Relaxed structures: ScTi3P2

Superlattices of ScTi3P2 and ScZr3P2 were built with (100) interfaces. Each has n planes of Ti and then n of Zr, and n was varied. Each stands free: its atoms and lattice relaxed, so the two kinds of layer share one in-plane lattice. The two pure crystals are given unstrained, in the same structure.

ScTi3P2 (I4mm), relaxed in HSE06:
{"group": "I4mm", "cell": {"a": 3.637, "c": 14.015}, "sites": [["P", "2a", 0, 0, 0.1855], ["P", "2a", 0, 0, 0.4504], ["Sc", "2a", 0, 0, 0.9993], ["Ti", "2a", 0, 0, 0.6415], ["Ti", "4b", 0, 0.5, 0.3154]]}

Sc2Zr3Ti3P4 (Pmm2), 1 + 1 superlattice, relaxed in PBEsol:
{"group": "Pmm2", "cell": {"a": 3.717, "b": 3.725, "c": 14.373}, "sites": [["P", "1a", 0, 0, 0.55], ["P", "1a", 0, 0, 0.8203], ["P", "1d", 0.5, 0.5, 0.0413], ["P", "1d", 0.5, 0.5, 0.3158], ["Sc", "1a", 0, 0, 0.9992], ["Sc", "1d", 0.5, 0.5, 0.5033], ["Ti", "1c", 0.5, 0, 0.18], ["Ti", "1c", 0.5, 0, 0.6876], ["Ti", "1d", 0.5, 0.5, 0.8603], ["Zr", "1a", 0, 0, 0.3616], ["Zr", "1b", 0, 0.5, 0.1791], ["Zr", "1b", 0, 0.5, 0.6864]]}

Sc2Zr3Ti3P4 (Pmm2), 1 + 1 superlattice, relaxed in HSE06:
{"group": "Pmm2", "cell": {"a": 3.75, "b": 3.751, "c": 14.453}, "sites": [["P", "1a", 0, 0, 0.5509], ["P", "1a", 0, 0, 0.8195], ["P", "1d", 0.5, 0.5, 0.0417], ["P", "1d", 0.5, 0.5, 0.3148], ["Sc", "1a", 0, 0, 0.9983], ["Sc", "1d", 0.5, 0.5, 0.5034], ["Ti", "1c", 0.5, 0, 0.1801], ["Ti", "1c", 0.5, 0, 0.6891], ["Ti", "1d", 0.5, 0.5, 0.8596], ["Zr", "1a", 0, 0, 0.3616], ["Zr", "1b", 0, 0.5, 0.1788], ["Zr", "1b", 0, 0.5, 0.6868]]}

Sc2Zr3Ti3P4 (Pmn21), 2 + 2 superlattice, relaxed in PBEsol:
{"group": "Pmn2_1", "cell": {"a": 3.726, "b": 7.411, "c": 14.386}, "sites": [["P", "2a", 0, 0.3791, 0.4551], ["P", "2a", 0, 0.3865, 0.1831], ["P", "2a", 0, 0.862, 0.1804], ["P", "2a", 0, 0.8706, 0.4533], ["Sc", "2a", 0, 0.3779, 0.9999], ["Sc", "2a", 0, 0.8722, 0.9982], ["Ti", "2a", 0, 0.3776, 0.6386], ["Ti", "2a", 0, 0.6126, 0.3172], ["Ti", "2a", 0, 0.6134, 0.8167], ["Zr", "2a", 0, 0.1337, 0.3173], ["Zr", "2a", 0, 0.1391, 0.8162], ["Zr", "2a", 0, 0.8735, 0.6392]]}

Sc2Zr3Ti3P4 (Pmn21), 2 + 2 superlattice, relaxed in HSE06:
{"group": "Pmn2_1", "cell": {"a": 3.753, "b": 7.475, "c": 14.469}, "sites": [["P", "2a", 0, 0.379, 0.4534], ["P", "2a", 0, 0.3868, 0.1847], ["P", "2a", 0, 0.862, 0.1808], ["P", "2a", 0, 0.8701, 0.4529], ["Sc", "2a", 0, 0.3789, 0.0005], ["Sc", "2a", 0, 0.8716, 0.9985], ["Ti", "2a", 0, 0.3769, 0.6391], ["Ti", "2a", 0, 0.6124, 0.8159], ["Ti", "2a", 0, 0.6154, 0.3174], ["Zr", "2a", 0, 0.1313, 0.3168], ["Zr", "2a", 0, 0.1396, 0.8158], ["Zr", "2a", 0, 0.8734, 0.6392]]}

ScZr3P2 (I4mm), relaxed in PBEsol:
{"group": "I4mm", "cell": {"a": 3.831, "c": 14.675}, "sites": [["P", "2a", 0, 0, 0.1797], ["P", "2a", 0, 0, 0.4557], ["Sc", "2a", 0, 0, 0.9984], ["Zr", "2a", 0, 0, 0.6384], ["Zr", "4b", 0, 0.5, 0.3177]]}

ScZr3P2 (I4mm), relaxed in HSE06:
{"group": "I4mm", "cell": {"a": 3.856, "c": 14.79}, "sites": [["P", "2a", 0, 0, 0.1805], ["P", "2a", 0, 0, 0.455], ["Sc", "2a", 0, 0, 0.9992], ["Zr", "2a", 0, 0, 0.6381], ["Zr", "4b", 0, 0.5, 0.3174]]}
